Relaxed point defects in BaTe2Sr2Be2O3 (R32)

Each is one defect in a periodic cell, named by the atoms that it adds and removes. Nearby atoms may have rearranged, and its site needn't be the most stable one. Unless it was free, the lattice is the bulk crystal's, which may come from another functional.

Te in place of one Ba atom (Ba5Be12O18Sr12Te13, charge -2), loosely relaxed in r2SCAN:
60
Lattice="4.8897 -8.4692 0 2.4448 1.4115 11.4706 -9.7794 -8.4692 0" pbc="T T T"
Ba -2.28 -3.977 0.019
Te 4.048 -9.132 1.579
Te -4.847 -11.266 2.021
Te -2.374 -7.041 2.018
Te -0.002 -11.295 2.068
Te -7.151 -6.958 2.13
Te 2.263 -6.638 2.076
Te 0.372 -3.341 2.064
Sr -4.869 -14.169 3.877
Sr -7.421 -9.855 3.872
Sr -2.446 -9.875 3.903
Sr 2.321 -9.825 4.044
Sr -4.821 -5.648 3.961
Sr -0.1 -5.726 4.143
O -5.808 -12.544 5.637
O -3.365 -11.438 5.638
Be -4.908 -11.286 5.576
O -5.546 -9.876 5.601
O -8.271 -8.287 5.636
O -3.378 -8.311 5.625
O 3.956 -7.208 5.644
Be -7.345 -7.043 5.608
O -3.09 -14.103 5.678
Be -2.46 -12.694 5.714
O -0.921 -12.545 5.666
Be -0.009 -11.313 5.678
O -0.601 -9.884 5.679
Be -4.914 -8.47 5.702
Be 4.858 -8.467 5.71
O -5.812 -7.212 5.73
Be -2.474 -7.078 5.75
Be 2.432 -7.02 5.717
O 1.531 -2.954 5.736
Be -0.006 -2.812 5.713
O -0.661 -1.415 5.676
O 1.52 -11.483 5.791
O 1.509 -8.262 5.792
O -3.053 -5.653 5.761
O 1.795 -5.622 5.823
Be 2.434 -4.21 5.755
O -0.908 -4.067 5.841
Be -0.013 -8.473 5.864
O -0.954 -7.258 5.92
Be -2.44 -4.24 5.857
Sr -2.431 -9.859 7.421
Sr 4.906 -5.63 7.411
Sr 2.476 -1.329 7.418
Sr 2.457 -9.892 7.518
Sr -4.919 -5.643 7.479
Sr 0.037 -5.632 7.602
Te -2.368 -12.649 9.214
Te 4.856 -8.462 9.159
Te -4.784 -8.427 9.233
Te 2.495 -4.176 9.344
Te 0.063 -8.464 9.427
Te -2.382 -4.197 9.413
Ba -4.698 -11.228 11.206
Ba -0.005 -11.366 11.449
Ba -2.471 -7.022 11.457
Ba 2.684 -7.037 11.465

Te in place of one Ba atom (Ba5Be12O18Sr12Te13, charge -4), loosely relaxed in r2SCAN:
60
Lattice="4.8897 -8.4692 0 2.4448 1.4115 11.4706 -9.7794 -8.4692 0" pbc="T T T"
Ba -2.483 -12.816 0.003
Ba -4.973 -8.537 0.041
Ba -2.334 -4.257 0.005
Te 0.053 -11.337 2.023
Te -4.912 -11.348 2.106
Te -2.356 -7.118 2.053
Te 0.013 -2.96 2.137
Te -7.268 -7.05 2.225
Te 2.294 -6.911 2.594
Sr -2.427 -9.958 3.877
Sr 2.498 -9.848 3.932
Sr -4.837 -5.694 3.937
Sr -7.457 -9.906 4.006
Sr -4.872 -14.121 4.135
Sr -0.059 -5.559 4.122
O -0.907 -12.566 5.537
O -3.387 -8.283 5.497
O 1.524 -11.496 5.633
O -3.345 -11.431 5.625
Be -0.01 -11.325 5.558
O -0.578 -9.883 5.586
Be -2.454 -7.064 5.613
O -0.636 -1.401 5.623
Be -4.881 -11.291 5.699
O -5.536 -9.884 5.66
Be -4.911 -8.48 5.675
Be 0.034 -8.471 5.734
O -5.798 -7.224 5.738
Be -7.333 -7.052 5.727
O -3.044 -5.652 5.703
Be -2.432 -12.675 5.806
O 1.546 -8.31 5.819
Be 2.447 -7.037 5.755
Be -2.441 -4.239 5.802
O 1.534 -2.982 5.829
Be -0.004 -2.794 5.799
O 1.53 0.172 5.792
O -3.047 -14.108 5.873
Be 4.865 -8.469 5.877
O -0.945 -7.275 5.85
O 3.99 -7.194 5.858
O 1.792 -5.635 5.943
Be 2.452 -4.238 5.935
O 3.992 -4.066 5.862
O -0.923 -4.04 5.937
Sr -2.335 -9.579 7.378
Sr 2.242 -10.005 7.461
Sr -4.932 -5.672 7.476
Sr 2.532 -1.397 7.54
Sr 0.009 -5.677 7.615
Sr 5.03 -5.757 7.723
Te -2.052 -12.167 8.936
Te 4.692 -9.024 9.077
Te -4.761 -8.511 9.289
Te -2.486 -4.358 9.444
Te 2.447 -4.223 9.373
Te 0.096 -8.388 9.535
Te 6.112 -6.248 10.801
Ba -4.694 -11.584 11.408
Ba 2.948 -7.059 11.441

Te in place of one Ba atom (Ba5Be12O18Sr12Te13, charge +1, atomic moments summing to 0.6 μB), loosely relaxed in r2SCAN:
60
Lattice="4.8897 -8.4692 0 2.4448 1.4115 11.4706 -9.7794 -8.4692 0" pbc="T T T"
Ba -2.448 -12.71 0.006
Ba 0.017 -8.456 0.034
Te -7.65 -7.212 1.863
Te -0.018 -2.489 1.856
Te -4.899 -11.293 2.088
Te -0.019 -11.32 2.093
Te -2.494 -7.04 2.077
Te 2.367 -7.002 2.131
Sr -4.949 -14.125 3.968
Sr -7.333 -9.875 3.962
Sr -2.461 -9.875 3.978
Sr 2.42 -9.854 3.996
Sr -4.891 -5.629 3.99
Sr -0.042 -5.637 4.01
O -3.073 -14.121 5.675
O 1.527 -11.444 5.738
Be -4.898 -11.301 5.691
Be -0.009 -11.292 5.699
O -5.518 -9.888 5.703
O -0.637 -9.881 5.718
O -3.357 -8.307 5.741
O 1.524 -8.306 5.75
O -5.81 -7.234 5.668
O -0.918 -7.218 5.723
Be -7.346 -7.066 5.674
Be -2.453 -7.056 5.681
Be 2.43 -7.055 5.706
O -3.083 -5.642 5.712
O 1.801 -5.646 5.729
O -0.923 -4.059 5.701
O 3.968 -4.075 5.734
O 1.524 -2.987 5.68
Be -0.008 -2.817 5.703
O 1.528 0.159 5.732
Be -2.448 -12.715 5.762
O -0.913 -12.546 5.781
O -3.361 -11.471 5.782
Be -4.893 -8.48 5.756
Be -0.011 -8.468 5.768
Be 4.885 -8.465 5.783
O 3.968 -7.224 5.78
Be -2.459 -4.227 5.769
Be 2.431 -4.237 5.761
O -0.631 -1.407 5.783
Sr -2.42 -9.887 7.454
Sr 2.425 -9.883 7.467
Sr -4.87 -5.699 7.486
Sr -0.01 -5.658 7.479
Sr 4.895 -5.633 7.478
Sr 2.465 -1.435 7.47
Te -4.847 -8.547 9.326
Te 0.01 -8.492 9.388
Te -2.449 -4.216 9.367
Te 2.44 -4.249 9.364
Te -2.435 -13.052 9.598
Te 5.179 -8.314 9.583
Ba -2.492 -7.08 11.426
Te 7.319 -7.067 11.461
Ba -0.012 -2.825 11.454
Ba 4.879 -2.835 11.465

Te in place of one Ba atom (Ba5Be12O18Sr12Te13, charge -1, atomic moments summing to 0.6 μB), loosely relaxed in r2SCAN:
60
Lattice="4.8897 -8.4692 0 2.4448 1.4115 11.4706 -9.7794 -8.4692 0" pbc="T T T"
Te 4.396 -8.773 1.696
Te -4.873 -11.282 2.035
Te 0.047 -11.286 2.038
Te -2.409 -7.057 2.027
Te 2.281 -6.673 2.049
Te 0.246 -3.166 2.035
Te -7.257 -7.015 2.086
Sr -4.885 -14.124 3.945
Sr -2.439 -9.888 3.894
Sr -7.375 -9.89 3.955
Sr 2.396 -9.852 4.024
Sr -4.839 -5.658 3.961
Sr -0.093 -5.689 4.128
O -0.911 -12.544 5.649
O -3.357 -11.447 5.642
Be -4.897 -11.294 5.636
O -3.368 -8.314 5.62
Be -7.338 -7.05 5.636
O -3.076 -14.11 5.693
Be -2.448 -12.696 5.724
O -5.8 -12.549 5.7
O 1.532 -11.466 5.75
Be -0.002 -11.304 5.652
O -5.533 -9.884 5.666
O -0.612 -9.886 5.664
Be -4.901 -8.475 5.722
Be 4.873 -8.466 5.723
O -8.257 -8.293 5.686
O 1.521 -8.285 5.737
O -5.804 -7.219 5.699
O 3.964 -7.213 5.677
Be -2.467 -7.074 5.708
Be 2.436 -7.034 5.708
O -3.059 -5.649 5.725
Be 0.003 -2.815 5.726
O -0.642 -1.414 5.692
Be -0.007 -8.479 5.805
O -0.94 -7.252 5.847
O 1.796 -5.635 5.801
Be -2.445 -4.235 5.823
Be 2.441 -4.224 5.799
O -0.91 -4.063 5.817
O 1.537 -2.968 5.759
Sr -2.432 -9.858 7.426
Sr 2.457 -9.882 7.498
Sr 4.928 -5.668 7.47
Sr -4.922 -5.637 7.467
Sr 2.462 -1.339 7.479
Sr 0.01 -5.647 7.558
Te -2.384 -12.652 9.234
Te -4.814 -8.419 9.24
Te 4.861 -8.487 9.286
Te 2.482 -4.212 9.332
Te 0.032 -8.471 9.399
Te -2.43 -4.23 9.383
Ba -4.744 -11.201 11.195
Ba -0.028 -11.341 11.415
Ba -2.486 -7.059 11.418
Ba 2.56 -7.041 11.41
Ba 0.074 -2.745 11.405

Te in place of one Ba atom (Ba5Be12O18Sr12Te13, charge -3, atomic moments summing to 0.6 μB), loosely relaxed in r2SCAN:
60
Lattice="4.8897 -8.4692 0 2.4448 1.4115 11.4706 -9.7794 -8.4692 0" pbc="T T T"
Ba -2.591 -12.911 0
Ba -4.942 -8.53 0.028
Te 0.019 -11.342 1.998
Te -2.352 -7.115 2.019
Te -4.922 -11.344 2.11
Te -7.24 -7.086 2.224
Te -0.033 -2.928 2.16
Te 2.238 -6.997 2.565
Sr -2.411 -9.946 3.866
Sr -4.823 -5.692 3.916
Sr -7.429 -9.911 3.977
Sr 2.465 -9.895 3.985
Sr -4.872 -14.153 4.065
Sr -0.09 -5.573 4.108
O -3.372 -8.299 5.522
O -0.895 -12.578 5.555
O -3.336 -11.444 5.605
Be 0 -11.332 5.598
O -0.581 -9.897 5.604
Be -2.44 -7.08 5.623
O 1.532 -11.498 5.716
Be -4.873 -11.306 5.667
O -5.522 -9.897 5.655
Be -4.9 -8.487 5.671
O -5.791 -7.231 5.72
Be -7.327 -7.061 5.684
O -3.024 -5.66 5.686
O -0.629 -1.415 5.69
O -3.061 -14.121 5.804
Be -2.43 -12.696 5.77
Be 0.04 -8.491 5.764
O -0.926 -7.282 5.836
O 3.998 -7.206 5.832
Be 2.453 -7.057 5.763
Be -2.428 -4.246 5.828
O 4.003 -4.088 5.826
O 1.55 -2.992 5.798
Be 0.013 -2.813 5.786
O 1.54 0.158 5.754
Be 4.883 -8.474 5.856
O 1.559 -8.327 5.855
O 1.802 -5.65 5.894
Be 2.459 -4.251 5.891
O -0.905 -4.055 5.934
Sr -2.379 -9.678 7.369
Sr -4.895 -5.673 7.434
Sr 2.382 -9.974 7.508
Sr 2.533 -1.4 7.502
Sr 0.018 -5.716 7.6
Sr 4.993 -5.707 7.645
Te -2.227 -12.352 8.924
Te 4.815 -8.778 9.164
Te -4.782 -8.479 9.281
Te -2.477 -4.33 9.433
Te 2.444 -4.224 9.363
Te 0.078 -8.48 9.511
Te 6.271 -5.884 11.2
Ba -4.865 -11.334 11.452
Ba 2.882 -7.022 11.451
Ba 0.067 -2.823 11.462

Te in place of one Sr atom (Ba6Be12O18Sr11Te13, charge +2), loosely relaxed in r2SCAN:
60
Lattice="4.8897 -8.4692 0 2.4448 1.4115 11.4706 -9.7794 -8.4692 0" pbc="T T T"
Te -4.912 -11.332 2.069
Te -2.43 -7.065 2.071
Te -7.312 -7.035 2.07
Te 0.247 -11.111 2.316
Te 2.493 -7.344 2.289
Te -0.265 -2.723 2.292
Te 2.436 -9.884 3.936
Sr -4.811 -14.097 4.023
Sr -2.508 -9.852 4.023
Sr -7.279 -9.85 4.001
Sr -4.872 -5.712 4.02
Sr -0.041 -5.687 4.014
O 1.594 -11.388 5.563
Be 0.004 -11.282 5.615
O 1.559 -8.376 5.559
Be 2.46 -7.061 5.612
Be -0.004 -2.83 5.611
O -0.694 -1.402 5.581
O -0.86 -12.551 5.74
O -3.337 -11.483 5.745
Be -4.876 -11.317 5.718
O -5.483 -9.896 5.744
O -0.636 -9.894 5.727
Be -0.01 -8.499 5.723
Be 4.876 -8.454 5.713
O 3.978 -7.214 5.736
Be -7.336 -7.08 5.727
Be -2.426 -7.046 5.737
O 1.803 -5.67 5.72
O -3.05 -5.624 5.744
Be -2.415 -4.223 5.719
O -0.894 -4.072 5.736
O 1.525 -2.979 5.711
O 1.518 0.143 5.728
O -3.041 -14.128 5.783
Be -2.407 -12.716 5.8
Be -4.874 -8.482 5.82
O -3.342 -8.287 5.785
O -5.803 -7.253 5.767
O -0.884 -7.231 5.76
Be 2.433 -4.244 5.764
O 3.971 -4.081 5.752
Sr -2.422 -9.902 7.503
Sr 2.463 -9.874 7.483
Sr -4.897 -5.682 7.501
Sr 4.882 -5.659 7.505
Sr 0.004 -5.615 7.512
Sr 2.47 -1.433 7.491
Te -2.456 -12.715 9.428
Te -4.882 -8.513 9.42
Te 0.047 -8.474 9.36
Te 4.895 -8.499 9.369
Te -2.474 -4.201 9.356
Te 2.465 -4.219 9.428
Ba -4.86 -11.29 11.426
Ba -0.026 -11.301 11.436
Ba -7.3 -7.076 11.44
Ba 2.445 -7.051 11.431
Ba -0.025 -2.851 11.434
Ba -2.423 -7.054 11.454

Te in place of one Sr atom (Ba6Be12O18Sr11Te13, charge -2), relaxed in r2SCAN:
60
Lattice="4.8897 -8.4692 0 2.4448 1.4115 11.4706 -9.7794 -8.4692 0" pbc="T T T"
Ba -4.866 -8.506 0.05
Ba 0.09 -8.496 0.147
Ba -2.421 -4.16 0.083
Te -0.099 -11.39 2.037
Te -7.3 -7.063 2.033
Te 2.213 -6.548 2.041
Te 0.265 -3.163 2
Te -4.868 -11.342 2.089
Te -2.443 -7.096 2.097
Te 3.442 -9.244 2.679
Sr -7.426 -9.902 3.897
Sr -4.903 -5.639 3.905
Sr -4.977 -14.323 3.973
Sr -2.371 -9.95 3.983
Sr -0.145 -5.612 4.12
O -0.998 -12.528 5.572
Be -4.954 -11.288 5.639
O -8.279 -8.258 5.596
Be -2.495 -7.112 5.631
Be -7.355 -7.026 5.621
O -3.051 -5.679 5.593
O 1.519 -3.048 5.594
O -3.133 -14.101 5.686
Be -2.52 -12.688 5.702
O -3.413 -11.425 5.747
O -5.617 -9.883 5.69
Be -4.963 -8.476 5.726
O -3.419 -8.345 5.668
O -5.821 -7.185 5.685
O 1.805 -5.671 5.72
Be 2.436 -4.273 5.677
O 3.97 -4.109 5.657
Be -0.03 -11.325 5.791
O -0.631 -9.907 5.805
O -0.979 -7.294 5.785
Be -0.009 -8.502 5.921
Be 4.868 -8.505 5.863
O 3.939 -7.267 5.859
Be 2.405 -7.099 5.856
Be -2.474 -4.264 5.917
O -0.943 -4.076 5.909
Be -0.001 -2.853 5.864
O 1.361 -11.693 6.282
O 1.432 -8.182 6.257
O -0.365 -1.453 6.329
Sr -4.814 -5.486 7.359
Sr 2.224 -1.412 7.372
Sr 2.455 -9.935 7.531
Sr -2.476 -9.821 7.451
Sr 0.08 -5.824 7.542
Sr 4.866 -5.617 7.453
Te -4.899 -8.367 9.236
Te -2.383 -12.677 9.25
Te 2.44 -4.218 9.364
Te -0.034 -8.522 9.535
Te 4.918 -8.369 9.488
Te -2.343 -4.333 9.5
Ba -4.767 -11.172 11.212
Ba -2.386 -15.458 11.396
Ba 0.022 -11.335 11.468

Te in place of one Sr atom (Ba6Be12O18Sr11Te13, charge -4), loosely relaxed in r2SCAN:
60
Lattice="4.8897 -8.4692 0 2.4448 1.4115 11.4706 -9.7794 -8.4692 0" pbc="T T T"
Ba -4.982 -8.535 0.032
Ba -0.037 -8.446 0.029
Ba 4.706 -8.577 0.408
Te 0.24 -3.223 1.554
Te 2.223 -6.691 1.726
Te -0.053 -11.336 1.969
Te -4.886 -11.358 2.119
Te -2.518 -7.097 2.068
Te -7.322 -7.013 2.07
Te 3.827 -9.262 3.693
Sr -7.583 -9.881 3.879
Sr -4.92 -5.594 3.869
Sr 0.008 -5.489 3.911
Sr -2.357 -9.935 3.965
Sr 4.645 -6.044 4.093
O -0.984 -12.493 5.545
Be -2.476 -7.074 5.498
O 1.915 -5.717 5.517
O -3.057 -5.647 5.539
O 1.534 -3.097 5.518
Be -4.944 -11.285 5.626
O -3.395 -8.319 5.626
O -5.79 -7.162 5.637
O -0.95 -7.25 5.553
Be 2.487 -4.289 5.643
O -3.113 -14.091 5.677
Be -2.512 -12.678 5.674
O -5.766 -12.588 5.721
O -3.392 -11.405 5.721
O -5.598 -9.876 5.666
Be -4.951 -8.468 5.681
Be -7.334 -7.02 5.657
Be -0.011 -11.292 5.789
O -0.621 -9.872 5.789
O -8.241 -8.238 5.757
Be -2.453 -4.233 5.845
O -0.922 -4.066 5.822
Be 0.017 -2.811 5.845
Be 4.872 -8.59 5.945
Be -0.018 -8.452 5.869
Be 2.444 -7.13 5.956
O 1.389 -11.655 6.254
O 3.942 -7.317 6.273
O 1.344 -8.071 6.432
O -0.164 -1.538 6.713
Sr -4.793 -5.515 7.321
Sr -2.518 -9.832 7.434
Sr 0.09 -5.843 7.364
Sr 2.226 -1.447 7.406
Sr 2.501 -9.883 7.529
Sr 4.97 -5.631 7.558
Te -4.963 -8.335 9.245
Te 2.401 -4.303 9.224
Te -2.276 -12.733 9.255
Te -2.387 -4.38 9.444
Te -0.15 -8.523 9.506
Te 4.907 -8.37 9.656
Ba -4.702 -11.241 11.129
Ba 0.008 -2.848 11.426
Ba 0.001 -11.336 11.462

Te in place of one Sr atom (Ba6Be12O18Sr11Te13, charge +1, atomic moments summing to 0.6 μB), loosely relaxed in r2SCAN:
60
Lattice="4.8897 -8.4692 0 2.4448 1.4115 11.4706 -9.7794 -8.4692 0" pbc="T T T"
Ba -4.882 -8.475 0.001
Te -4.854 -11.338 2.089
Te -2.439 -7.06 2.073
Te -7.323 -7.026 2.082
Te 0.081 -2.921 2.064
Te 0.192 -11.179 2.224
Te 2.477 -7.422 2.24
Te 2.244 -10.005 3.786
Sr -4.887 -14.133 4.029
Sr -7.318 -9.86 3.97
Sr -4.894 -5.693 4.017
Sr -0.001 -5.695 3.99
Sr -2.466 -9.819 4.051
O 1.564 -11.434 5.548
Be -0.011 -2.817 5.621
O -0.661 -1.405 5.647
O -3.057 -14.102 5.743
O -5.788 -12.524 5.746
O -0.882 -12.531 5.734
Be -4.874 -11.286 5.705
Be -0.001 -11.271 5.659
O -5.51 -9.878 5.725
Be 4.857 -8.46 5.722
O -0.939 -7.223 5.727
Be -7.349 -7.056 5.696
Be -2.462 -7.039 5.715
O -3.083 -5.623 5.728
O 1.832 -5.603 5.662
Be -2.411 -4.237 5.698
Be 2.451 -4.198 5.741
O -0.888 -4.087 5.708
O 1.532 -2.951 5.704
O 1.511 0.172 5.701
Be -2.425 -12.693 5.787
O -3.334 -11.443 5.761
O -0.617 -9.872 5.784
Be -4.9 -8.469 5.808
O -3.37 -8.284 5.783
O -5.814 -7.228 5.761
O 3.977 -7.198 5.777
Be 2.445 -7.023 5.77
Be -0.005 -8.451 5.867
O 1.485 -8.173 6.068
Sr 2.479 -9.874 7.436
Sr -2.434 -9.887 7.525
Sr -4.883 -5.668 7.502
Sr 0.051 -5.692 7.453
Sr 4.907 -5.646 7.494
Sr 2.431 -1.404 7.462
Te -2.421 -12.749 9.405
Te -4.879 -8.517 9.389
Te -0.003 -8.502 9.446
Te 4.903 -8.485 9.4
Te -2.431 -4.236 9.362
Te 2.485 -4.242 9.375
Ba -4.829 -11.314 11.425
Ba -0.014 -11.334 11.419
Ba 2.43 -7.04 11.396
Ba 0.06 -2.862 11.41
Ba -7.28 -7.134 11.46

Te in place of one Sr atom (Ba6Be12O18Sr11Te13, charge -1, atomic moments summing to 0.6 μB), relaxed in r2SCAN:
60
Lattice="4.8897 -8.4692 0 2.4448 1.4115 11.4706 -9.7794 -8.4692 0" pbc="T T T"
Ba -4.89 -8.501 0.04
Ba 0.031 -8.473 0.025
Te 2.231 -6.655 2.048
Te 0.212 -3.106 2.025
Te -4.855 -11.341 2.089
Te 0.006 -11.322 2.066
Te -7.376 -7.084 2.07
Te -2.438 -7.082 2.075
Te 2.988 -9.491 2.507
Sr -4.9 -5.661 3.92
Sr -4.954 -14.213 4.01
Sr -7.346 -9.899 3.955
Sr -2.374 -9.923 4.018
Sr -0.138 -5.62 4.123
O -0.984 -12.527 5.563
O -8.254 -8.262 5.619
Be -2.48 -7.105 5.648
Be -7.341 -7.023 5.637
O -3.041 -5.679 5.594
O 1.533 -3.033 5.617
O -3.117 -14.096 5.704
Be -2.501 -12.684 5.715
O -5.8 -12.553 5.698
Be -4.93 -11.275 5.691
O -5.588 -9.873 5.736
O -3.402 -8.337 5.7
O -5.806 -7.18 5.694
O 1.822 -5.659 5.704
Be 2.444 -4.259 5.703
O -3.393 -11.422 5.769
Be -0.021 -11.323 5.789
O -0.621 -9.904 5.812
Be -4.943 -8.463 5.764
O -0.963 -7.289 5.775
O 3.96 -7.253 5.796
Be 2.423 -7.089 5.828
Be 0.004 -2.846 5.847
Be 0.006 -8.499 5.916
Be 4.887 -8.489 5.859
Be -2.461 -4.263 5.907
O -0.928 -4.079 5.896
O 1.45 -8.174 6.227
O -0.394 -1.439 6.247
O 1.374 -11.693 6.26
Sr -4.812 -5.483 7.372
Sr 2.243 -1.399 7.395
Sr 2.455 -9.932 7.51
Sr -2.466 -9.831 7.484
Sr 0.09 -5.821 7.527
Sr 4.892 -5.631 7.464
Te -2.379 -12.686 9.297
Te -4.924 -8.372 9.271
Te 2.456 -4.217 9.356
Te -0.049 -8.531 9.528
Te 4.898 -8.379 9.463
Te -2.35 -4.34 9.494
Ba -4.771 -11.177 11.22
Ba -2.446 -15.495 11.396
Ba 0.047 -11.336 11.467
Ba 0.029 -2.782 11.468

Te in place of one Sr atom (Ba6Be12O18Sr11Te13, charge -3, atomic moments summing to 0.6 μB), loosely relaxed in r2SCAN:
60
Lattice="4.8897 -8.4692 0 2.4448 1.4115 11.4706 -9.7794 -8.4692 0" pbc="T T T"
Ba -4.945 -8.529 0.029
Ba -2.434 -4.23 -0.001
Ba -0.009 -8.444 0.062
Ba 4.759 -8.493 0.249
Te 0.273 -3.168 1.732
Te 2.223 -6.62 1.828
Te -0.041 -11.332 1.999
Te -4.863 -11.351 2.114
Te -2.499 -7.089 2.086
Te -7.299 -7.023 2.06
Te 3.8 -9.335 3.402
Sr -7.496 -9.885 3.888
Sr -4.913 -5.603 3.886
Sr -5.059 -14.426 4.02
Sr -2.362 -9.943 3.979
Sr -0.041 -5.538 3.979
O 1.532 -3.076 5.546
O -0.989 -12.511 5.563
Be -4.947 -11.292 5.632
O -0.956 -7.269 5.625
Be -2.48 -7.091 5.553
Be -7.338 -7.026 5.632
O -3.052 -5.664 5.57
O 1.856 -5.695 5.611
O -3.12 -14.099 5.668
Be -2.515 -12.685 5.685
O -3.401 -11.417 5.739
O -5.604 -9.883 5.682
Be -4.953 -8.474 5.705
O -8.251 -8.252 5.69
O -3.401 -8.333 5.655
O -5.798 -7.173 5.652
Be 2.467 -4.284 5.656
O 3.997 -4.125 5.684
Be -0.021 -11.307 5.792
O -0.634 -9.891 5.809
Be 4.883 -8.578 5.895
Be -0.016 -8.481 5.885
Be 2.42 -7.116 5.908
Be -2.459 -4.247 5.874
O -0.925 -4.074 5.859
Be 0.023 -2.846 5.883
O 3.941 -7.319 6.04
O 1.384 -11.667 6.249
O 1.386 -8.132 6.347
O -0.23 -1.504 6.586
Sr -4.805 -5.515 7.345
Sr 0.08 -5.845 7.44
Sr 2.222 -1.427 7.4
Sr 2.474 -9.917 7.545
Sr -2.519 -9.842 7.459
Sr 4.933 -5.648 7.494
Te -2.331 -12.741 9.273
Te -4.972 -8.331 9.263
Te 2.42 -4.265 9.271
Te -0.113 -8.525 9.508
Te -2.363 -4.363 9.459
Te 4.893 -8.368 9.603
Ba -4.72 -11.199 11.149
Ba 0.02 -11.333 11.469

Te in place of one Be atom (Ba6Be11O18Sr12Te13, charge +2), loosely relaxed in r2SCAN:
60
Lattice="4.8897 -8.4692 0 2.4448 1.4115 11.4706 -9.7794 -8.4692 0" pbc="T T T"
Ba -7.283 -12.735 0.022
Ba -0.039 -8.462 0.03
Ba -2.496 -12.667 0.055
Ba -9.692 -8.444 0.062
Ba -4.957 -8.422 0.074
Te 0.026 -2.93 1.961
Te -0.047 -11.317 2.067
Te -4.917 -11.247 2.142
Te -2.47 -7.071 2.073
Te 2.487 -7.087 2.119
Te -7.356 -7.016 2.192
Sr 2.355 -9.969 3.785
Sr -0.027 -5.712 3.843
Sr -4.875 -14.007 3.968
Sr -7.379 -9.854 3.963
Sr -2.437 -9.871 4.002
Sr -4.866 -5.673 3.98
O -0.266 -1.376 4.809
Be 0.093 -2.9 5.304
O -0.907 -4.007 5.524
O 1.529 -11.469 5.648
Be -4.876 -11.273 5.645
Be -0.014 -11.334 5.633
O -0.91 -12.574 5.699
O -3.351 -11.468 5.741
O -5.501 -9.868 5.699
O -3.343 -8.289 5.728
O -0.864 -7.24 5.662
Be -2.407 -7.063 5.659
Be 2.353 -7.008 5.671
O -3.011 -5.645 5.729
O 1.781 -5.614 5.659
Be -2.428 -4.225 5.661
O -3.11 -14.121 5.808
Be -2.439 -12.714 5.787
O -0.56 -9.898 5.842
Be -4.877 -8.46 5.764
Be 0.037 -8.474 5.763
O 1.611 -8.34 5.758
O -5.818 -7.232 5.763
O 3.969 -7.094 5.809
Be -7.312 -7 5.835
Be 2.437 -4.221 5.775
O 3.968 -4.036 5.784
O 1.544 -2.956 5.77
O 1.569 0.129 6.098
Te 4.637 -8.763 6.408
Sr -0.073 -5.554 7.404
Sr -2.461 -9.854 7.506
Sr -4.831 -5.672 7.486
Sr 1.819 -10.039 7.632
Sr 4.962 -5.382 7.607
Sr 2.756 -1.61 7.612
Te -2.347 -12.672 9.395
Te -4.848 -8.466 9.423
Te 4.981 -8.343 9.415
Te 2.418 -4.3 9.41
Te -2.472 -4.22 9.403
Te -0.127 -8.34 9.452
Ba -0.022 -2.856 11.454

Te in place of one Be atom (Ba6Be11O18Sr12Te13, charge +1, atomic moments summing to 0.6 μB), loosely relaxed in r2SCAN:
60
Lattice="4.8897 -8.4692 0 2.4448 1.4115 11.4706 -9.7794 -8.4692 0" pbc="T T T"
Ba -7.293 -12.721 0.009
Ba -0.066 -8.414 0.048
Ba -2.489 -12.639 0.067
Ba -9.693 -8.44 0.053
Ba -4.959 -8.426 0.083
Te 0.019 -2.93 1.932
Te -0.05 -11.28 2.069
Te 2.507 -7.068 2.085
Te -2.484 -7.041 2.089
Te -4.933 -11.281 2.161
Te -7.356 -6.984 2.154
Sr 2.39 -9.916 3.822
Sr 0.037 -5.73 3.874
Sr -4.889 -14.129 4.044
Sr -2.455 -9.866 3.991
Sr -7.455 -9.815 3.984
Sr -4.876 -5.644 3.976
O -0.284 -1.444 4.852
Be 0.105 -2.932 5.308
O -0.892 -4.057 5.539
O 1.538 -11.467 5.626
Be -4.87 -11.278 5.64
Be -0.006 -11.317 5.611
O -0.904 -12.552 5.69
O -3.336 -11.441 5.735
O -5.5 -9.869 5.686
Be -4.882 -8.455 5.741
Be 0.011 -8.459 5.736
O -3.344 -8.289 5.716
O 1.559 -8.33 5.715
O -5.788 -7.204 5.736
O -0.888 -7.224 5.664
Be -2.426 -7.05 5.651
O 1.846 -5.664 5.689
O -3.039 -5.638 5.724
Be -2.421 -4.229 5.655
O 1.583 -3.029 5.691
O -3.077 -14.097 5.811
Be -2.433 -12.691 5.783
O -5.764 -12.536 5.79
O -0.573 -9.891 5.833
Be 2.423 -7.07 5.755
Be -7.307 -7.005 5.804
Be 2.488 -4.264 5.758
O -8.184 -8.292 5.95
O 4.003 -7.192 5.954
Te 4.661 -8.954 6.568
Sr -0.044 -5.553 7.399
Sr -2.474 -9.839 7.493
Sr -4.849 -5.655 7.469
Sr 2.674 -1.549 7.547
Sr 1.782 -10.008 7.593
Sr 4.961 -5.46 7.606
Te -2.341 -12.651 9.387
Te -4.863 -8.456 9.397
Te -2.484 -4.211 9.39
Te 2.41 -4.246 9.393
Te -0.158 -8.316 9.469
Te 4.924 -8.263 9.534
Ba -0.032 -2.81 11.442
